Relaxed structures from a DFT study of these cases:
- HfCl4 adsorbed on a full inhibitor layer of pyridine (bound by pyridine + H* → C5H6N*; 1.4 per nm²) on amorphous TiO2 with 4.1 OH per nm²
- the reaction O-H* + HfCl4 → O-HfCl3* + HCl at a full inhibitor layer of pyridine (bound by pyridine + H* → C5H6N*; 1.4 per nm²) on amorphous TiO2 with 4.1 OH per nm²
- the reaction [C5H5N]H* + HfCl4 → [C5H5N]HfCl3* + HCl at a full inhibitor layer of pyridine (bound by pyridine + H* → C5H6N*; 1.4 per nm²) on amorphous TiO2 with 4.1 OH per nm²
- HfCl4 adsorbed on a full inhibitor layer of pyridine (bound by pyridine + H* → C5H6N*; 1.4 per nm²), less one molecule per cell, on amorphous TiO2 with 4.1 OH per nm²
- the reaction O-H* + HfCl4 → O-HfCl3* + HCl at a full inhibitor layer of pyridine (bound by pyridine + H* → C5H6N*; 1.4 per nm²), less one molecule per cell, on amorphous TiO2 with 4.1 OH per nm²
- the reaction [C5H5N]H* + HfCl4 → [C5H5N]HfCl3* + HCl at a full inhibitor layer of pyridine (bound by pyridine + H* → C5H6N*; 1.4 per nm²), less one molecule per cell, on amorphous TiO2 with 4.1 OH per nm²

They can include metastable forms and reference structures, such as a clean host or a free molecule. Learned potentials proposed many of the starting structures, and made any amorphous part.

A slab (C10Cl4H16HfN2O75Ti36), relaxed in r2SCAN+rVV10 with the first 47 atoms held:
144
Lattice="13 0 0 -6.5 11.2583 0 0 0 30" pbc="T T F"
O 7.145 3.862 6
O -3.152 5.491 6.403
O 4.19 3.112 6.476
O 3.922 0.177 6.751
Ti 8.773 4.061 6.781
O -2.293 8.465 6.923
O 9.6 2.466 7.042
Ti 5.65 3.967 7.07
Ti -2.344 6.75 7.475
Ti 3.905 1.723 7.724
O 5.365 5.664 7.66
Ti -2.189 10.043 7.885
O -0.652 6.258 7.987
Ti 9.406 1.253 8.396
O 8.118 4.448 8.43
O 4.618 8.38 8.356
O 4.009 11.092 8.418
O 5.609 2.754 8.466
O 7.615 0.843 8.588
O 2.293 1.978 8.579
O -0.467 9.516 8.633
O -3.709 9.711 8.83
Ti 5.281 6.845 9.042
O 4.681 0.531 9.054
O -3.212 6.684 9.059
O 7.301 7.459 9.077
O 1.489 4.777 9.332
O 6.505 10.214 9.357
Ti 4.756 9.804 9.48
Ti 6.247 1.338 9.596
Ti 8.244 5.801 9.605
Ti 0.101 5.889 9.558
Ti -5.105 9.102 9.731
O 9.809 2.031 9.945
O 3.756 6.204 9.909
Ti 1.299 1.832 10.098
Ti 0.307 9.35 10.187
O 2.165 9.78 10.227
O -0.526 1.768 10.281
O 6.402 5.481 10.282
O 0.693 7.411 10.531
Ti 2.87 4.807 10.566
O -1.097 5.112 10.661
O 4.293 3.589 10.766
O 5.373 8.192 10.752
O -0.17 11.157 10.923
O 1.778 0.325 10.963
O 6.775 2.575 11.091
Ti 10.991 1.437 11.212
O 8.906 5.054 11.159
O 1.798 3.085 11.327
O -1.393 8.991 11.264
O 4.386 10.726 11.276
Ti 5.805 4.26 11.446
O -4.381 8.795 11.443
Ti -2.451 4.973 11.849
Ti 2.672 10.134 11.959
O 10.703 3.091 12.135
O 2.003 5.456 12.114
O 8.778 0.744 12.15
Ti 1.534 7.267 12.269
O 4.696 5.586 12.422
Ti 5.069 7.509 12.35
O 3.141 8.126 12.368
Ti -2.813 8.596 12.351
O 0.943 9.365 12.417
O -2.461 6.775 12.561
Ti 2.152 0.083 12.715
Ti 7.465 1.84 12.688
Ti -0.723 10.384 12.654
O -2.686 10.62 12.78
O 6.822 7.011 12.923
O 11.825 1.215 13.121
Ti 1.846 3.454 13.187
O 6.341 3.886 13.337
O 6.291 0.723 13.495
O 2.167 1.675 13.517
O 5.396 8.918 13.536
O -5.625 10.357 13.585
O -2.276 4.757 13.826
O 0.589 6.927 13.758
Ti -1.472 2.999 13.884
Ti 7.298 8.384 13.947
O -1.181 9.031 13.899
O 0.254 3.598 13.982
O 3.353 10.458 14.021
Ti 5.375 10.793 13.971
O -3.815 8.193 14.076
O 8.405 2.607 14.157
Ti 4.779 4.896 14.216
O 3.234 4.011 14.266
Ti -2.992 6.444 14.439
O 4.482 6.597 14.864
H 7.076 0.483 15.038
O 8.427 5.642 15.015
Ti -0.199 7.91 15.024
Ti 7.498 4.124 15.07
O 10.823 2.461 15.444
O 1.015 9.206 15.515
O -1.752 6.964 15.594
Ti 2.569 10.118 15.627
O 5.67 11.001 15.624
O 7.799 0.481 15.695
O 5.817 4.424 15.74
O 6.747 8.113 15.667
Ti 9.109 1.914 15.833
H 1.586 1.635 15.945
H 4.063 1.99 16.178
Ti 5.053 7.703 16.185
C 2.26 0.855 16.268
H -5.831 10.829 16.311
C 3.624 1.026 16.404
O 3.627 8.794 16.366
N -4.799 10.922 16.522
H 10.843 0.212 16.648
O 8.254 3.269 16.57
O 0.75 6.96 16.663
O 9.869 0.317 16.779
H 1.619 7.357 16.802
C -2.104 11.204 16.817
H 5.47 0.054 16.92
H 5.409 5.365 16.888
C -4.08 9.862 16.929
H 0.789 5.968 16.965
H -1.099 4.183 17.061
H -4.631 8.946 17.092
C -2.716 9.985 17.093
O 5.231 6.207 17.438
H -2.152 9.122 17.421
C -0.243 3.79 17.597
N 0.868 4.53 17.563
H 2.839 4.725 18.149
C 1.955 4.096 18.209
H 11.768 2.014 18.282
C -0.312 2.585 18.284
Cl 5.82 8.741 18.552
Cl 8.637 6.513 18.737
C 1.97 2.914 18.932
C 0.811 2.147 18.973
Hf 6.354 6.379 19.165
Cl 6.053 4.037 19.315
H 2.872 2.612 19.449
H 0.783 1.22 19.533
Cl 5.771 6.835 21.378

A slab (C10Cl4H16HfN2O75Ti36), relaxed in r2SCAN+rVV10 with the first 47 atoms held:
144
Lattice="13 0 0 -6.5 11.2583 0 0 0 30" pbc="T T F"
O 7.145 3.862 6
O -3.152 5.491 6.403
O 4.19 3.112 6.476
O 3.922 0.177 6.751
Ti 8.773 4.061 6.781
O -2.293 8.465 6.923
O 9.6 2.466 7.042
Ti 5.65 3.967 7.07
Ti -2.344 6.75 7.475
Ti 3.905 1.723 7.724
O 5.365 5.664 7.66
Ti -2.189 10.043 7.885
O -0.652 6.258 7.987
Ti 9.406 1.253 8.396
O 8.118 4.448 8.43
O 4.618 8.38 8.356
O 4.009 11.092 8.418
O 5.609 2.754 8.466
O 7.615 0.843 8.588
O 2.293 1.978 8.579
O -0.467 9.516 8.633
O -3.709 9.711 8.83
Ti 5.281 6.845 9.042
O 4.681 0.531 9.054
O -3.212 6.684 9.059
O 7.301 7.459 9.077
O 1.489 4.777 9.332
O 6.505 10.214 9.357
Ti 4.756 9.804 9.48
Ti 6.247 1.338 9.596
Ti 8.244 5.801 9.605
Ti 0.101 5.889 9.558
Ti -5.105 9.102 9.731
O 9.809 2.031 9.945
O 3.756 6.204 9.909
Ti 1.299 1.832 10.098
Ti 0.307 9.35 10.187
O 2.165 9.78 10.227
O -0.526 1.768 10.281
O 6.402 5.481 10.282
O 0.693 7.411 10.531
Ti 2.87 4.807 10.566
O -1.097 5.112 10.661
O 4.293 3.589 10.766
O 5.373 8.192 10.752
O -0.17 11.157 10.923
O 1.778 0.325 10.963
O 6.789 2.572 11.07
Ti 10.988 1.42 11.206
O 8.896 5.05 11.157
O 1.798 3.079 11.338
O -1.366 8.988 11.316
O 4.389 10.72 11.276
Ti 5.813 4.258 11.441
O -4.414 8.745 11.432
Ti -2.45 4.954 11.829
Ti 2.678 10.097 11.975
O 10.674 3.07 12.135
O 1.99 5.463 12.123
O 8.786 0.716 12.165
Ti 1.492 7.264 12.333
Ti -2.862 8.584 12.307
O 4.706 5.586 12.389
Ti 5.074 7.516 12.37
O 3.128 8.13 12.393
O 0.933 9.388 12.424
O -2.449 6.781 12.509
Ti -0.726 10.438 12.622
Ti 2.168 0.112 12.722
Ti 7.493 1.851 12.67
O -2.688 10.587 12.762
O 6.827 6.989 12.947
O 11.886 1.231 13.087
Ti 1.882 3.449 13.194
O 6.362 3.889 13.319
O 6.284 0.767 13.469
O 5.461 8.926 13.547
O 2.211 1.69 13.558
O -5.564 10.357 13.58
O -2.183 4.768 13.775
O 0.539 6.981 13.816
Ti -1.449 2.986 13.859
O 0.292 3.634 14.029
O -3.735 8.216 14.046
Ti 7.333 8.37 13.957
Ti 5.402 10.817 13.976
O 8.421 2.596 14.138
O -1.065 9.278 14.114
O 3.444 10.478 14.084
Ti 4.805 4.938 14.201
O 3.232 4.068 14.274
Ti -2.926 6.435 14.394
O 4.414 6.648 14.729
H 7.174 0.373 14.986
Ti 7.518 4.14 15.048
O 8.532 5.607 14.991
Ti -0.195 8.117 15.113
O 10.82 2.542 15.421
H 0.488 4.851 15.371
O -1.663 6.882 15.534
O 1.42 8.884 15.485
H -3.658 9.993 15.614
O 5.783 11.15 15.585
O 7.874 0.367 15.664
O 5.885 4.578 15.7
O 6.891 8.062 15.675
Ti 2.747 10.065 15.748
Ti 9.105 1.885 15.81
H -1.487 11.2 15.807
H 2.406 6.088 15.864
C -3.595 11.01 15.982
C 4.097 0.437 16.097
Ti 5.16 7.619 16.11
H -5.686 11.184 16.099
N 1.758 0.355 16.314
N 0.626 5.154 16.35
O 4.063 8.978 16.429
H 10.952 0.363 16.629
C 4.091 1.737 16.58
O 8.204 3.211 16.551
H 5.016 2.291 16.679
C 1.728 5.851 16.675
O 9.979 0.423 16.777
C 1.72 1.608 16.784
C 2.885 2.324 16.946
H -1.161 4.254 16.855
H 0.73 1.991 16.996
H -1.613 8.246 17.092
O -0.727 8.646 17.095
C -0.313 4.804 17.244
H 2.853 3.333 17.335
H 5.532 5.707 17.456
O 5.089 6.56 17.583
C 1.936 6.219 17.989
H 2.832 6.766 18.246
Cl 1.816 9.623 18.464
C -0.148 5.153 18.567
Cl -2.978 9.45 18.838
C 0.991 5.86 18.943
Hf -0.567 9.662 18.882
Cl 5.928 0.735 19.13
H -0.906 4.882 19.289
H 1.133 6.147 19.977
Cl -0.36 8.435 20.866

A slab (C10H16N2O75Ti36), relaxed in r2SCAN+rVV10 with the first 47 atoms held:
139
Lattice="13 0 0 -6.5 11.2583 0 0 0 27.5" pbc="T T F"
O 7.145 3.862 6
O -3.152 5.491 6.403
O 4.19 3.112 6.476
O 3.922 0.177 6.751
Ti 8.773 4.061 6.781
O -2.293 8.465 6.923
O 9.6 2.466 7.042
Ti 5.65 3.967 7.069
Ti -2.344 6.75 7.476
Ti 3.905 1.723 7.724
O 5.365 5.664 7.66
Ti -2.189 10.043 7.885
O -0.652 6.258 7.987
Ti 9.406 1.253 8.396
O 8.118 4.448 8.43
O 4.618 8.38 8.356
O 4.009 11.092 8.418
O 5.609 2.754 8.466
O 7.615 0.843 8.588
O 2.293 1.978 8.579
O -0.467 9.516 8.633
O -3.709 9.711 8.83
Ti 5.281 6.845 9.042
O 4.681 0.531 9.054
O -3.212 6.684 9.059
O 7.301 7.459 9.077
O 1.489 4.777 9.332
O 6.505 10.214 9.357
Ti 4.756 9.804 9.48
Ti 6.247 1.338 9.596
Ti 8.244 5.801 9.605
Ti 0.101 5.889 9.558
Ti -5.105 9.102 9.731
O 9.809 2.031 9.945
O 3.756 6.204 9.909
Ti 1.299 1.832 10.098
Ti 0.307 9.35 10.187
O 2.165 9.78 10.227
O -0.526 1.768 10.281
O 6.402 5.481 10.282
O 0.693 7.411 10.531
Ti 2.87 4.807 10.566
O -1.097 5.112 10.661
O 4.293 3.589 10.766
O 5.373 8.192 10.752
O -0.17 11.157 10.923
O 1.778 0.325 10.963
O 6.788 2.582 11.073
Ti 10.988 1.412 11.197
O 8.89 5.04 11.155
O 1.8 3.079 11.333
O -1.352 8.98 11.343
O 4.399 10.718 11.267
Ti 5.81 4.263 11.444
O -4.434 8.733 11.432
Ti -2.454 4.946 11.819
Ti 2.684 10.085 11.964
O 10.669 3.059 12.132
O 1.993 5.452 12.127
O 8.796 0.71 12.156
Ti -2.874 8.578 12.29
O 4.703 5.6 12.395
Ti 1.48 7.267 12.365
Ti 5.073 7.527 12.373
O 3.137 8.128 12.405
O 0.945 9.377 12.43
O -2.456 6.774 12.49
Ti 2.198 0.136 12.72
Ti 7.5 1.838 12.655
Ti -0.718 10.42 12.665
O -2.686 10.571 12.757
O 6.83 6.991 12.962
O 11.924 1.24 13.067
Ti 1.892 3.479 13.181
O 6.35 3.915 13.333
O 6.286 0.781 13.461
O 5.489 8.947 13.54
O 2.266 1.716 13.552
O -5.534 10.38 13.586
Ti -1.442 2.989 13.843
O -2.183 4.758 13.763
O 0.577 6.972 13.856
Ti 7.353 8.382 13.944
O 0.299 3.624 14.005
O -3.723 8.223 14.033
O 3.506 10.505 14.019
Ti 5.471 10.843 13.953
O 8.415 2.603 14.132
Ti 4.804 4.961 14.208
O -1.012 9.376 14.204
O 3.22 4.112 14.297
Ti -2.928 6.434 14.373
O 4.438 6.684 14.744
H 7.169 0.345 14.996
Ti 7.502 4.141 15.044
O 8.524 5.596 14.997
H 0.52 5.227 15.219
Ti -0.171 8.166 15.207
O 10.826 2.532 15.411
O 1.53 8.894 15.426
O -1.664 6.867 15.481
O 7.903 0.351 15.639
Ti 2.807 10.092 15.648
O 5.809 11.188 15.578
O 5.871 4.577 15.718
O 6.913 8.114 15.678
Ti 9.11 1.896 15.789
H 2.462 6.301 15.875
H 0.743 0.048 16.083
Ti 5.176 7.677 16.108
N 0.691 5.304 16.23
N 1.755 0.326 16.348
H 1.147 2.285 16.328
H -4.075 9.635 16.307
C -3.772 10.666 16.438
C 2.002 1.636 16.467
O 4.07 9.018 16.487
O 8.201 3.197 16.553
H -1.091 4.325 16.6
C 1.807 5.919 16.648
H 10.922 0.372 16.704
C 3.283 2.088 16.71
H -1.686 10.311 16.745
C -2.467 11.059 16.671
O 9.947 0.414 16.805
C 4.311 1.157 16.805
H 3.479 3.148 16.781
H 5.33 1.489 16.972
C -0.232 4.797 17.061
O -0.44 8.465 17.056
H 5.547 5.72 17.325
H -1.218 7.985 17.357
O 5.156 6.58 17.563
C 2.049 6.037 18.003
H 2.963 6.516 18.326
C -0.035 4.896 18.42
C 1.116 5.522 18.892
H -0.778 4.49 19.091
H 1.284 5.611 19.959

A slab (C10H16N2O75Ti36), relaxed in r2SCAN+rVV10 with the first 47 atoms held:
139
Lattice="13 0 0 -6.5 11.2583 0 0 0 27.5" pbc="T T F"
O 7.145 3.862 6
O -3.152 5.491 6.403
O 4.19 3.112 6.476
O 3.922 0.177 6.751
Ti 8.773 4.061 6.781
O -2.293 8.465 6.923
O 9.6 2.466 7.042
Ti 5.65 3.967 7.069
Ti -2.344 6.75 7.476
Ti 3.905 1.723 7.724
O 5.365 5.664 7.66
Ti -2.189 10.043 7.885
O -0.652 6.258 7.987
Ti 9.406 1.253 8.396
O 8.118 4.448 8.43
O 4.618 8.38 8.356
O 4.009 11.092 8.418
O 5.609 2.754 8.466
O 7.615 0.843 8.588
O 2.293 1.978 8.579
O -0.467 9.516 8.633
O -3.709 9.711 8.83
Ti 5.281 6.845 9.042
O 4.681 0.531 9.054
O -3.212 6.684 9.059
O 7.301 7.459 9.077
O 1.489 4.777 9.332
O 6.505 10.214 9.357
Ti 4.756 9.804 9.48
Ti 6.247 1.338 9.596
Ti 8.244 5.801 9.605
Ti 0.101 5.889 9.558
Ti -5.105 9.102 9.731
O 9.809 2.031 9.945
O 3.756 6.204 9.909
Ti 1.299 1.832 10.098
Ti 0.307 9.35 10.187
O 2.165 9.78 10.227
O -0.526 1.768 10.281
O 6.402 5.481 10.282
O 0.693 7.411 10.531
Ti 2.87 4.807 10.566
O -1.097 5.112 10.661
O 4.293 3.589 10.766
O 5.373 8.192 10.752
O -0.17 11.157 10.923
O 1.778 0.325 10.963
O 6.78 2.571 11.086
Ti 10.989 1.441 11.213
O 8.904 5.061 11.164
O 1.797 3.086 11.327
O -1.393 9 11.274
O 4.388 10.731 11.275
Ti 5.806 4.259 11.44
O -4.382 8.803 11.438
Ti -2.449 4.982 11.849
Ti 2.674 10.135 11.955
O 10.703 3.098 12.137
O 2.002 5.46 12.117
O 8.783 0.748 12.155
Ti 1.542 7.27 12.27
O 4.696 5.587 12.38
Ti 5.066 7.515 12.366
O 3.142 8.144 12.35
Ti -2.828 8.61 12.353
O 0.945 9.37 12.42
O -2.458 6.792 12.553
Ti 2.138 0.064 12.717
Ti 7.468 1.846 12.684
Ti -0.722 10.386 12.655
O -2.692 10.62 12.794
O 6.802 7.002 12.98
O 11.836 1.224 13.118
Ti 1.851 3.443 13.186
O 6.335 3.898 13.33
O 6.295 0.728 13.494
O 2.146 1.657 13.513
O 5.398 8.928 13.565
O -5.62 10.34 13.62
O -2.236 4.781 13.815
O 0.608 6.937 13.773
Ti -1.464 3.016 13.882
O -1.166 9.05 13.92
O 0.269 3.596 14.001
Ti 7.267 8.359 14.036
O 3.376 10.482 14.034
Ti 5.393 10.816 13.981
O 8.399 2.639 14.142
O -3.822 8.201 14.081
Ti 4.758 4.928 14.191
O 3.251 3.972 14.257
Ti -2.961 6.47 14.434
O 4.315 6.649 14.677
H 7.087 0.495 15.021
Ti 7.477 4.187 15.046
O 8.476 5.664 15.01
Ti -0.171 7.935 15.028
O 10.807 2.518 15.444
O 1.056 9.225 15.51
O -1.726 6.987 15.603
Ti 2.592 10.162 15.64
O 5.702 11.106 15.626
O 7.798 0.508 15.693
O 5.838 4.603 15.701
O 6.686 8.06 15.736
Ti 9.084 1.965 15.812
H 1.723 2.057 16.014
Ti 4.916 7.632 16.086
H -5.826 11.231 16.173
C 2.347 1.208 16.253
H 4.213 2.24 16.252
N 1.721 0.033 16.397
C 3.72 1.286 16.393
O 3.682 8.905 16.437
H 10.848 0.299 16.623
O 8.198 3.296 16.558
C 4.432 0.129 16.681
O 0.751 7.029 16.712
C -4.115 10.158 16.682
H 5.512 0.163 16.775
O 9.875 0.393 16.776
H -4.719 9.261 16.751
C -2.746 10.181 16.837
H 1.623 7.417 16.856
H -1.059 4.171 16.963
H 0.783 6.04 17.002
H -2.229 9.256 17.054
H 5.314 5.682 17.292
O 4.853 6.511 17.512
C -0.228 3.814 17.56
N 0.855 4.593 17.595
H 11.806 2.004 18.182
C -0.3 2.61 18.247
C 1.914 4.208 18.314
H 2.771 4.876 18.301
C 0.792 2.218 19.011
C 1.922 3.027 19.041
H 0.766 1.29 19.569
H 2.797 2.752 19.616

A slab (C10H16N2O75Ti36), relaxed in r2SCAN+rVV10 with the first 47 atoms held:
139
Lattice="13 0 0 -6.5 11.2583 0 0 0 27.5" pbc="T T F"
O 7.145 3.862 6
O -3.152 5.491 6.403
O 4.19 3.112 6.476
O 3.922 0.177 6.751
Ti 8.773 4.061 6.781
O -2.293 8.465 6.923
O 9.6 2.466 7.042
Ti 5.65 3.967 7.069
Ti -2.344 6.75 7.476
Ti 3.905 1.723 7.724
O 5.365 5.664 7.66
Ti -2.189 10.043 7.885
O -0.652 6.258 7.987
Ti 9.406 1.253 8.396
O 8.118 4.448 8.43
O 4.618 8.38 8.356
O 4.009 11.092 8.418
O 5.609 2.754 8.466
O 7.615 0.843 8.588
O 2.293 1.978 8.579
O -0.467 9.516 8.633
O -3.709 9.711 8.83
Ti 5.281 6.845 9.042
O 4.681 0.531 9.054
O -3.212 6.684 9.059
O 7.301 7.459 9.077
O 1.489 4.777 9.332
O 6.505 10.214 9.357
Ti 4.756 9.804 9.48
Ti 6.247 1.338 9.596
Ti 8.244 5.801 9.605
Ti 0.101 5.889 9.558
Ti -5.105 9.102 9.731
O 9.809 2.031 9.945
O 3.756 6.204 9.909
Ti 1.299 1.832 10.098
Ti 0.307 9.35 10.187
O 2.165 9.78 10.227
O -0.526 1.768 10.281
O 6.402 5.481 10.282
O 0.693 7.411 10.531
Ti 2.87 4.807 10.566
O -1.097 5.112 10.661
O 4.293 3.589 10.766
O 5.373 8.192 10.752
O -0.17 11.157 10.923
O 1.778 0.325 10.963
O 6.788 2.581 11.073
Ti 10.988 1.414 11.198
O 8.891 5.04 11.155
O 1.799 3.077 11.335
O -1.356 8.982 11.339
O 4.399 10.72 11.268
Ti 5.81 4.262 11.444
O -4.43 8.734 11.432
Ti -2.454 4.947 11.82
Ti 2.685 10.084 11.965
O 10.671 3.06 12.135
O 1.994 5.449 12.127
O 8.796 0.711 12.157
Ti -2.872 8.579 12.294
O 4.703 5.599 12.394
Ti 1.479 7.267 12.364
Ti 5.07 7.528 12.373
O 3.138 8.132 12.406
O 0.945 9.381 12.428
O -2.456 6.774 12.493
Ti 2.193 0.135 12.721
Ti 7.5 1.836 12.656
Ti -0.72 10.42 12.66
O -2.689 10.576 12.756
O 6.826 6.989 12.963
O 11.928 1.244 13.071
Ti 1.892 3.478 13.182
O 6.35 3.913 13.332
O 6.288 0.776 13.464
O 5.486 8.947 13.541
O 2.257 1.715 13.555
O -5.536 10.377 13.588
Ti -1.441 2.991 13.847
O -2.184 4.757 13.764
O 0.571 6.978 13.845
Ti 7.348 8.378 13.95
O 0.303 3.634 14.024
O -3.729 8.22 14.038
O 3.502 10.505 14.02
Ti 5.469 10.842 13.956
O 8.414 2.601 14.133
Ti 4.804 4.96 14.207
O -1.028 9.353 14.181
O 3.22 4.108 14.294
Ti -2.928 6.432 14.376
O 4.429 6.681 14.742
H 7.167 0.351 14.994
Ti 7.502 4.14 15.044
O 8.523 5.594 14.997
Ti -0.183 8.16 15.201
H 0.553 4.967 15.286
O 10.827 2.532 15.413
O 1.518 8.895 15.427
O -1.669 6.863 15.489
O 7.899 0.353 15.64
Ti 2.797 10.09 15.647
O 5.807 11.182 15.581
O 5.87 4.577 15.717
O 6.901 8.105 15.682
Ti 9.108 1.895 15.79
H 2.456 6.193 15.852
H 0.764 0.031 16.077
Ti 5.162 7.672 16.109
H -3.974 9.679 16.197
N 1.765 0.335 16.335
N 0.676 5.233 16.276
H 1.069 2.261 16.411
C -3.72 10.717 16.368
C 1.956 1.649 16.505
O 4.056 9.014 16.489
O 8.202 3.198 16.555
C 1.762 5.931 16.643
H -1.619 10.441 16.629
C -2.43 11.16 16.595
H 10.919 0.368 16.705
C 3.22 2.148 16.742
H -1.118 4.308 16.712
O 9.943 0.412 16.804
C 4.291 1.262 16.779
H 5.297 1.633 16.942
H 3.371 3.212 16.856
O -0.478 8.518 17.038
C -0.287 4.86 17.133
H 5.518 5.715 17.337
H -1.272 8.063 17.335
O 5.124 6.576 17.564
C 1.927 6.282 17.968
H 2.812 6.833 18.253
C -0.165 5.192 18.465
C 0.951 5.911 18.883
H -0.944 4.898 19.155
H 1.056 6.188 19.924

A slab (C10H16N2O75Ti36), relaxed in r2SCAN+rVV10 with the first 47 atoms held:
139
Lattice="13 0 0 -6.5 11.2583 0 0 0 27.5" pbc="T T F"
O 7.145 3.862 6
O -3.152 5.491 6.403
O 4.19 3.112 6.476
O 3.922 0.177 6.751
Ti 8.773 4.061 6.781
O -2.293 8.465 6.923
O 9.6 2.466 7.042
Ti 5.65 3.967 7.069
Ti -2.344 6.75 7.476
Ti 3.905 1.723 7.724
O 5.365 5.664 7.66
Ti -2.189 10.043 7.885
O -0.652 6.258 7.987
Ti 9.406 1.253 8.396
O 8.118 4.448 8.43
O 4.618 8.38 8.356
O 4.009 11.092 8.418
O 5.609 2.754 8.466
O 7.615 0.843 8.588
O 2.293 1.978 8.579
O -0.467 9.516 8.633
O -3.709 9.711 8.83
Ti 5.281 6.845 9.042
O 4.681 0.531 9.054
O -3.212 6.684 9.059
O 7.301 7.459 9.077
O 1.489 4.777 9.332
O 6.505 10.214 9.357
Ti 4.756 9.804 9.48
Ti 6.247 1.338 9.596
Ti 8.244 5.801 9.605
Ti 0.101 5.889 9.558
Ti -5.105 9.102 9.731
O 9.809 2.031 9.945
O 3.756 6.204 9.909
Ti 1.299 1.832 10.098
Ti 0.307 9.35 10.187
O 2.165 9.78 10.227
O -0.526 1.768 10.281
O 6.402 5.481 10.282
O 0.693 7.411 10.531
Ti 2.87 4.807 10.566
O -1.097 5.112 10.661
O 4.293 3.589 10.766
O 5.373 8.192 10.752
O -0.17 11.157 10.923
O 1.778 0.325 10.963
O 6.779 2.574 11.086
Ti 10.99 1.44 11.213
O 8.905 5.062 11.164
O 1.796 3.086 11.326
O -1.386 8.996 11.29
O 4.389 10.73 11.275
Ti 5.805 4.262 11.443
O -4.391 8.787 11.436
Ti -2.448 4.978 11.848
Ti 2.676 10.129 11.956
O 10.702 3.096 12.14
O 1.996 5.459 12.118
O 8.785 0.739 12.156
Ti 1.535 7.27 12.276
Ti -2.842 8.605 12.345
O 4.689 5.587 12.383
Ti 5.067 7.513 12.365
O 3.14 8.135 12.353
O 0.948 9.366 12.422
O -2.454 6.792 12.548
Ti 2.146 0.077 12.718
Ti 7.466 1.835 12.677
Ti -0.725 10.379 12.662
O -2.695 10.603 12.794
O 6.803 6.997 12.974
O 11.839 1.225 13.114
Ti 1.854 3.454 13.186
O 6.33 3.904 13.333
O 6.287 0.727 13.491
O 2.173 1.669 13.513
O 5.411 8.933 13.55
O -5.614 10.353 13.611
O -2.231 4.781 13.814
O 0.598 6.938 13.781
Ti -1.464 3.016 13.886
O 0.275 3.588 14.004
Ti 7.275 8.369 14.012
O -1.127 9.088 13.972
O 3.383 10.466 14.039
Ti 5.395 10.82 13.98
O 8.388 2.625 14.138
O -3.817 8.208 14.065
Ti 4.758 4.937 14.198
O 3.242 3.993 14.27
Ti -2.975 6.463 14.424
O 4.337 6.659 14.693
H 7.1 0.457 14.996
Ti 7.468 4.172 15.044
O 8.475 5.647 15.023
Ti -0.168 7.927 15.053
O 10.793 2.498 15.43
O -1.774 7.009 15.6
O 1.125 9.122 15.581
O 5.72 11.107 15.622
O 7.809 0.46 15.672
O 5.835 4.596 15.707
O 6.731 8.077 15.721
Ti 2.625 10.127 15.656
Ti 9.078 1.94 15.805
H 1.608 1.896 15.966
Ti 4.97 7.637 16.097
C 2.28 1.097 16.246
H 4.086 2.232 16.226
H -5.834 11.065 16.178
C 3.645 1.258 16.393
N -4.784 11.151 16.411
O 3.788 8.947 16.453
O 8.174 3.262 16.556
C 4.418 0.146 16.707
H 10.841 0.313 16.671
C -4.061 10.063 16.719
H 5.494 0.24 16.803
O 9.865 0.383 16.791
O 0.516 6.915 16.773
H -4.614 9.135 16.796
C -2.695 10.167 16.879
H 0.14 6.003 17.091
H 1.429 7.038 17.051
H -2.127 9.276 17.114
H 5.342 5.684 17.324
O 4.938 6.543 17.539
H 1.323 3.702 17.583
N -0.486 4.677 17.626
H -2.361 5.513 17.717
C 0.279 3.61 17.867
C -1.778 4.63 17.958
C -0.213 2.455 18.452
H 0.441 1.611 18.628
C 10.65 3.522 18.565
C 11.446 2.414 18.815
H 9.597 3.53 18.812
H 11.026 1.526 19.27
